Relaxed structures: Fm-3m CaF2(111) on I4/mmm Sr4P2O(110)

8 cells of CaF2(111) on 2 of Sr4P2O(110), with [1-21] along [1-10]; the film is strained by +3.9% and +2.1% in the plane and −2.8% along its normal. The learned potential PET-MAD placed the film on the substrate, for up to three pairs of terminations. DFT then relaxed up to 6 Å on each side of the interface, with the rest of the substrate held and the rest of the film rigid, and the same atoms of each slab alone.

The interface (48 Ca, 96 F, 14 O, 28 P and 56 Sr atoms), relaxed in r2SCAN+rVV10:
242
Lattice="6.7825 0 0 0 15.9474 0 0 0 56" pbc="T T F"
Sr 1.264 7.965 7.106
Sr 4.655 15.939 7.106
O 3.233 7.956 8.401
O 6.625 15.93 8.401
P 3.565 2.25 8.71
Sr 0.074 2.724 8.734
Sr 3.473 5.25 8.736
P 0.169 5.714 8.717
P 0.173 10.224 8.71
Sr 3.466 10.697 8.734
Sr 0.082 13.224 8.736
P 3.56 13.688 8.717
Sr 1.862 -0.001 9.889
Sr 5.254 7.973 9.889
Sr 1.859 7.972 10.363
Sr 5.25 15.945 10.363
O 3.376 -0.001 11.851
P 0.07 2.173 11.905
Sr 3.347 2.754 11.906
Sr 6.74 5.218 11.907
P 3.462 5.798 11.909
O 6.767 7.972 11.851
P 3.461 10.146 11.905
Sr 6.739 10.728 11.906
Sr 3.349 13.191 11.907
P 0.071 13.771 11.909
Sr 1.696 0 13.55
Sr 5.087 0 13.55
Sr 1.696 7.974 13.55
Sr 5.087 7.974 13.55
O 0 0 15.245
P 3.391 2.155 15.245
Sr 0 2.791 15.245
Sr 3.391 5.183 15.245
P 0 5.819 15.245
O 3.391 7.974 15.245
P 0 10.129 15.245
Sr 3.391 10.765 15.245
Sr 0 13.156 15.245
P 3.391 13.793 15.245
Sr 1.696 0 16.941
Sr 5.087 0 16.941
Sr 1.696 7.974 16.941
Sr 5.087 7.974 16.941
O 3.391 0 18.637
P 0 2.155 18.637
Sr 3.391 2.791 18.637
Sr 0 5.183 18.637
P 3.391 5.819 18.637
O 0 7.974 18.637
P 3.391 10.129 18.637
Sr 0 10.765 18.637
Sr 3.391 13.156 18.637
P 0 13.793 18.637
Sr 1.696 0 20.332
Sr 5.087 0 20.332
Sr 1.696 7.974 20.332
Sr 5.087 7.974 20.332
O 0 0 22.028
P 3.391 2.155 22.028
Sr 0 2.791 22.028
Sr 3.391 5.183 22.028
P 0 5.819 22.028
O 3.391 7.974 22.028
P 0 10.129 22.028
Sr 3.391 10.765 22.028
Sr 0 13.156 22.028
P 3.391 13.793 22.028
Sr 1.696 0 23.724
Sr 5.087 0 23.724
Sr 1.696 7.974 23.724
Sr 5.087 7.974 23.724
P 0.055 2.167 25.374
Sr 3.358 2.738 25.376
Sr 6.749 5.235 25.375
P 3.447 5.805 25.374
P 3.46 10.136 25.381
Sr 6.686 10.758 25.423
Sr 3.295 13.162 25.422
P 0.069 13.785 25.381
O 6.769 8.001 25.456
O 3.378 15.919 25.457
Sr 1.888 8.026 26.909
Sr 5.28 15.894 26.909
Sr 5.29 7.992 27.446
Sr 1.9 15.927 27.448
Sr 6.776 2.737 28.459
Sr 3.384 5.236 28.46
P 3.616 2.246 28.613
P 0.225 5.727 28.611
P 0.089 10.289 28.748
Sr 3.429 10.667 28.742
Sr 0.037 13.252 28.744
O 3.293 8.029 28.841
P 3.481 13.629 28.75
O 6.684 15.89 28.841
Sr 1.377 8.041 30.163
Sr 4.77 15.878 30.164
F 2.652 10.155 31.411
F 6.044 13.763 31.411
F 6.077 1.07 32.045
F 2.685 6.9 32.044
F 6.317 8.695 32.093
F 2.925 15.224 32.093
F 2.725 3.052 32.359
F 6.116 4.919 32.358
Ca 0.605 10.743 32.429
Ca 3.996 13.175 32.427
Ca 4.009 8.863 32.667
Ca 0.617 15.055 32.667
Ca 0.493 3.017 32.861
Ca 3.884 4.954 32.861
Ca 3.841 1.184 32.988
Ca 0.45 6.787 32.988
F 5.075 11.088 33.074
F 1.684 12.83 33.075
F 1.712 8.903 33.542
F 5.103 15.015 33.542
F 1.571 1.022 33.597
F 4.963 6.948 33.596
F 5.043 2.973 33.665
F 1.652 4.998 33.666
F 0.516 10.989 34.879
F 3.907 12.929 34.879
F 4.007 9.077 34.982
F 0.615 14.841 34.982
F 3.898 0.985 35.205
F 0.539 2.986 35.17
F 3.93 4.985 35.169
F 0.507 6.986 35.205
Ca 5.08 11.006 35.709
Ca 1.689 12.912 35.709
Ca 1.676 9.013 35.796
Ca 5.067 14.906 35.795
Ca 1.649 0.959 35.863
Ca 5.071 3.006 35.892
Ca 1.679 4.965 35.892
Ca 5.04 7.012 35.863
F 6.199 9.04 36.544
F 2.792 10.984 36.516
F 6.183 12.935 36.516
F 2.807 14.878 36.544
F 6.206 0.93 36.553
F 2.796 2.983 36.591
F 6.188 4.988 36.591
F 2.815 7.041 36.553
F 1.688 0.995 38.135
F 5.079 2.989 38.135
F 1.688 4.982 38.135
F 5.079 6.976 38.135
F 1.688 8.969 38.135
F 5.079 10.962 38.135
F 1.688 12.956 38.135
F 5.079 14.949 38.135
Ca 6.208 0.995 38.867
Ca 2.817 2.989 38.867
Ca 6.208 4.982 38.867
Ca 2.817 6.976 38.867
Ca 6.208 8.969 38.867
Ca 2.817 10.962 38.867
Ca 6.208 12.956 38.867
Ca 2.817 14.949 38.867
F 3.946 0.994 39.599
F 0.555 2.987 39.599
F 3.946 4.981 39.599
F 0.555 6.974 39.599
F 3.946 8.967 39.599
F 0.555 10.961 39.599
F 3.946 12.954 39.599
F 0.555 14.948 39.599
F 6.209 0.995 41.18
F 2.818 2.989 41.18
F 6.209 4.982 41.18
F 2.818 6.976 41.18
F 6.209 8.969 41.18
F 2.818 10.962 41.18
F 6.209 12.956 41.18
F 2.818 14.949 41.18
Ca 3.947 0.995 41.912
Ca 0.556 2.989 41.912
Ca 3.947 4.982 41.912
Ca 0.556 6.976 41.912
Ca 3.947 8.969 41.912
Ca 0.556 10.962 41.912
Ca 3.947 12.956 41.912
Ca 0.556 14.949 41.912
F 1.685 0.994 42.644
F 5.077 2.987 42.644
F 1.685 4.981 42.644
F 5.077 6.974 42.644
F 1.685 8.967 42.644
F 5.077 10.961 42.644
F 1.685 12.954 42.644
F 5.077 14.948 42.644
F 3.96 0.992 44.227
F 0.568 2.986 44.227
F 3.96 4.979 44.227
F 0.568 6.973 44.227
F 3.96 8.966 44.227
F 0.568 10.96 44.227
F 3.96 12.953 44.227
F 0.568 14.946 44.227
Ca 1.702 0.994 44.963
Ca 5.093 2.987 44.963
Ca 1.702 4.98 44.963
Ca 5.093 6.974 44.963
Ca 1.702 8.967 44.963
Ca 5.093 10.961 44.963
Ca 1.702 12.954 44.963
Ca 5.093 14.948 44.963
F 6.221 0.991 45.702
F 2.83 2.985 45.702
F 6.221 4.978 45.702
F 2.83 6.972 45.702
F 6.221 8.965 45.702
F 2.83 10.959 45.702
F 6.221 12.952 45.702
F 2.83 14.945 45.702
F 1.716 0.991 47.253
F 5.107 2.985 47.253
F 1.716 4.978 47.253
F 5.107 6.971 47.253
F 1.716 8.965 47.253
F 5.107 10.958 47.253
F 1.716 12.952 47.253
F 5.107 14.945 47.253
Ca 6.237 0.989 47.999
Ca 2.846 2.982 47.999
Ca 6.237 4.976 47.999
Ca 2.846 6.969 47.999
Ca 6.237 8.963 47.999
Ca 2.846 10.956 47.999
Ca 6.237 12.95 47.999
Ca 2.846 14.943 47.999
F 3.983 0.991 48.755
F 0.591 2.984 48.755
F 3.983 4.978 48.755
F 0.591 6.971 48.755
F 3.983 8.965 48.755
F 0.591 10.958 48.755
F 3.983 12.951 48.755
F 0.591 14.945 48.755

The strained slab of Fm-3m CaF2(111) alone (48 Ca and 96 F atoms), relaxed in r2SCAN+rVV10:
144
Lattice="6.7825 0 0 0 15.9474 0 0 0 30.24" pbc="T T F"
F 6.174 0.997 6.782
F 2.783 2.99 6.782
F 6.174 4.984 6.781
F 2.783 6.978 6.783
F 6.174 8.971 6.78
F 2.783 10.963 6.78
F 6.174 12.958 6.784
F 2.782 14.951 6.78
Ca 3.92 0.997 7.519
Ca 0.529 2.991 7.519
Ca 3.921 4.984 7.519
Ca 0.529 6.977 7.519
Ca 3.921 8.972 7.518
Ca 0.53 10.963 7.519
Ca 3.92 12.958 7.519
Ca 0.529 14.951 7.519
F 1.658 0.998 8.259
F 5.048 2.991 8.259
F 1.658 4.984 8.259
F 5.048 6.977 8.259
F 1.657 8.971 8.259
F 5.05 10.966 8.259
F 1.657 12.957 8.259
F 5.049 14.951 8.259
F 3.934 0.998 9.809
F 0.543 2.991 9.808
F 3.934 4.984 9.808
F 0.543 6.978 9.808
F 3.934 8.971 9.808
F 0.543 10.965 9.809
F 3.934 12.958 9.809
F 0.543 14.951 9.808
Ca 1.673 0.998 10.553
Ca 5.064 2.992 10.553
Ca 1.673 4.985 10.553
Ca 5.064 6.979 10.553
Ca 1.673 8.972 10.553
Ca 5.064 10.966 10.553
Ca 1.673 12.959 10.553
Ca 5.064 14.953 10.553
F 6.194 0.998 11.286
F 2.802 2.991 11.286
F 6.194 4.985 11.286
F 2.803 6.979 11.286
F 6.194 8.971 11.286
F 2.803 10.965 11.286
F 6.194 12.959 11.286
F 2.802 14.952 11.286
F 1.688 0.999 12.866
F 5.08 2.992 12.866
F 1.688 4.986 12.866
F 5.08 6.979 12.866
F 1.688 8.973 12.866
F 5.08 10.966 12.866
F 1.688 12.959 12.866
F 5.08 14.953 12.866
Ca 6.209 0.999 13.598
Ca 2.818 2.992 13.598
Ca 6.209 4.986 13.598
Ca 2.818 6.979 13.598
Ca 6.209 8.973 13.598
Ca 2.818 10.966 13.598
Ca 6.209 12.96 13.598
Ca 2.818 14.953 13.598
F 3.947 0.997 14.33
F 0.556 2.991 14.33
F 3.947 4.984 14.33
F 0.556 6.978 14.33
F 3.947 8.971 14.33
F 0.556 10.964 14.33
F 3.947 12.958 14.33
F 0.556 14.951 14.33
F 6.21 0.999 15.911
F 2.819 2.992 15.911
F 6.21 4.986 15.911
F 2.819 6.979 15.911
F 6.21 8.973 15.911
F 2.819 10.966 15.911
F 6.21 12.959 15.911
F 2.819 14.953 15.911
Ca 3.948 0.999 16.643
Ca 0.557 2.992 16.643
Ca 3.948 4.986 16.643
Ca 0.557 6.979 16.643
Ca 3.948 8.973 16.643
Ca 0.557 10.966 16.643
Ca 3.948 12.96 16.643
Ca 0.557 14.953 16.643
F 1.686 0.997 17.375
F 5.077 2.991 17.375
F 1.686 4.984 17.375
F 5.077 6.978 17.375
F 1.686 8.971 17.375
F 5.077 10.964 17.375
F 1.686 12.958 17.375
F 5.077 14.951 17.375
F 3.961 0.996 18.958
F 0.569 2.989 18.958
F 3.961 4.983 18.958
F 0.569 6.976 18.958
F 3.961 8.97 18.958
F 0.569 10.963 18.958
F 3.961 12.957 18.958
F 0.569 14.95 18.958
Ca 1.703 0.997 19.694
Ca 5.094 2.991 19.694
Ca 1.703 4.984 19.694
Ca 5.094 6.978 19.694
Ca 1.703 8.971 19.694
Ca 5.094 10.964 19.694
Ca 1.703 12.958 19.694
Ca 5.094 14.951 19.694
F 6.222 0.995 20.433
F 2.83 2.988 20.433
F 6.222 4.982 20.433
F 2.83 6.975 20.433
F 6.222 8.969 20.433
F 2.83 10.962 20.433
F 6.222 12.955 20.433
F 2.83 14.949 20.433
F 1.717 0.995 21.984
F 5.108 2.988 21.984
F 1.717 4.982 21.984
F 5.108 6.975 21.984
F 1.717 8.968 21.984
F 5.108 10.962 21.984
F 1.717 12.955 21.984
F 5.108 14.949 21.984
Ca 6.238 0.993 22.731
Ca 2.847 2.986 22.731
Ca 6.238 4.979 22.731
Ca 2.847 6.973 22.731
Ca 6.238 8.966 22.731
Ca 2.847 10.96 22.731
Ca 6.238 12.953 22.731
Ca 2.847 14.947 22.731
F 3.983 0.994 23.487
F 0.592 2.988 23.487
F 3.983 4.981 23.487
F 0.592 6.975 23.487
F 3.983 8.968 23.487
F 0.592 10.962 23.487
F 3.983 12.955 23.487
F 0.592 14.948 23.487
